Relaxed structures from a DFT study of the aqueous cleavage of the Ge-Ge bond of Ge(GeH3)(OH)2-GeH3 (a cluster model of germanium) by F⁻ with NH4⁺; 3 further explicit waters, its parts already together

They can include metastable forms and fragments. Learned potentials proposed many of the starting structures.

The reactants' complex (1 F, 3 Ge, 18 H, 1 N and 5 O atoms, singlet), relaxed in B3LYP-D4 in a continuum of water:
28
pbc="F F F"
O -0.09 -1.157 1.042
Ge 0.226 -1.291 -0.755
O 0.83 0.349 -1.293
Ge -1.908 -1.742 -1.868
Ge 2.143 -2.785 -0.933
F -1.23 2.718 0.894
N 1.33 2.022 0.96
O -2.249 0.428 1.515
O 1.784 -0.199 2.729
O -1.256 2.093 -1.626
H -0.895 -0.604 1.227
H 0.078 0.959 -1.508
H -3.007 -0.849 -1.261
H -2.289 -3.221 -1.666
H -1.784 -1.45 -3.375
H 1.774 -4.167 -0.367
H 2.549 -2.929 -2.411
H 3.319 -2.197 -0.131
H 1.38 1.448 0.092
H 0.335 2.375 1.032
H 1.557 1.4 1.76
H 1.992 2.802 0.916
H -1.896 1.336 1.283
H -2.877 0.215 0.807
H 1.101 -0.629 2.147
H 1.401 -0.21 3.618
H -1.279 2.407 -0.678
H -1.041 2.877 -2.153

The products' complex (1 F, 3 Ge, 18 H, 1 N and 5 O atoms, singlet), relaxed in B3LYP-D4 in a continuum of water:
28
pbc="F F F"
O -0.831 -0.841 2.447
Ge 0.62 -0.575 1.415
O 0.332 0.728 0.292
Ge 1.632 -2.68 0.719
Ge -0.923 -1.707 -2.42
F 1.797 0.139 2.614
N 1.838 0.902 -1.809
O 0.082 2.983 1.738
O -2.235 1.192 -0.296
O -2.267 1.567 2.468
H -1.362 -0.01 2.526
H 0.6 -1.827 -2.255
H 2.311 -3.303 1.95
H 2.674 -2.368 -0.365
H 0.543 -3.614 0.174
H -1.429 -2.838 -3.335
H -1.261 -0.347 -3.056
H -1.602 -1.816 -1.046
H 2.336 0.019 -1.966
H 1.258 1.097 -2.632
H 1.204 0.819 -0.903
H 2.525 1.655 -1.703
H 0.219 2.19 1.144
H -0.194 3.699 1.146
H -2.619 0.374 -0.646
H -1.272 0.97 -0.13
H -1.489 2.164 2.408
H -2.486 1.429 1.518

An intermediate (1 F, 3 Ge, 18 H, 1 N and 5 O atoms, singlet), relaxed in B3LYP-D4 in a continuum of water:
28
pbc="F F F"
O -0.739 -1.371 1.026
Ge -1.08 -0.735 -0.678
O 0.286 -1.837 -1.438
Ge -3.099 -1.696 -1.654
Ge -0.113 1.387 -1.391
F -2.488 0.537 0.405
N 2.933 0.933 0.789
O -1.497 2.067 2.261
O 2.838 -1.228 -0.976
O 0.77 0.457 2.451
H -1.506 -1.132 1.572
H 0.101 -2.78 -1.309
H -4.024 -2.223 -0.537
H -2.772 -2.865 -2.61
H -3.867 -0.621 -2.45
H -1.169 2.155 -2.213
H 0.286 2.262 -0.189
H 1.134 1.177 -2.277
H 2.928 0.122 0.117
H 2.116 0.833 1.449
H 3.812 0.94 1.316
H 2.85 1.811 0.267
H -1.897 1.515 1.53
H -1.34 2.935 1.861
H 1.883 -1.485 -1.133
H 3.252 -2.015 -0.589
H 0.347 -0.283 1.952
H 0.059 1.14 2.449

An intermediate (1 F, 3 Ge, 18 H, 1 N and 5 O atoms, singlet), relaxed in B3LYP-D4 in a continuum of water:
28
pbc="F F F"
O -1.863 -0.285 -1.418
Ge -1.88 0.516 0.181
O -0.591 1.766 0.197
Ge -1.992 -1.082 2.015
Ge 1.325 1.11 2.825
F -3.351 1.546 0.077
N 1.911 -0.934 -0.358
O -0.763 1.116 -3.458
O -0.27 -2.514 -1.187
O 1.306 1.513 -1.711
H -1.502 0.261 -2.171
H -0.039 1.684 1.038
H -0.603 -1.723 2.11
H -2.355 -0.302 3.283
H -3.07 -2.11 1.645
H 2.09 -0.255 2.454
H 0.839 0.583 4.252
H 2.637 1.836 3.382
H 1.819 -0.047 -0.9
H 2.803 -1.387 -0.579
H 1.887 -0.711 0.65
H 1.117 -1.573 -0.606
H -0.534 0.523 -4.19
H 0.089 1.301 -2.996
H -0.656 -3.05 -0.478
H -0.907 -1.769 -1.317
H 1.916 2.267 -1.733
H 0.636 1.722 -1.008
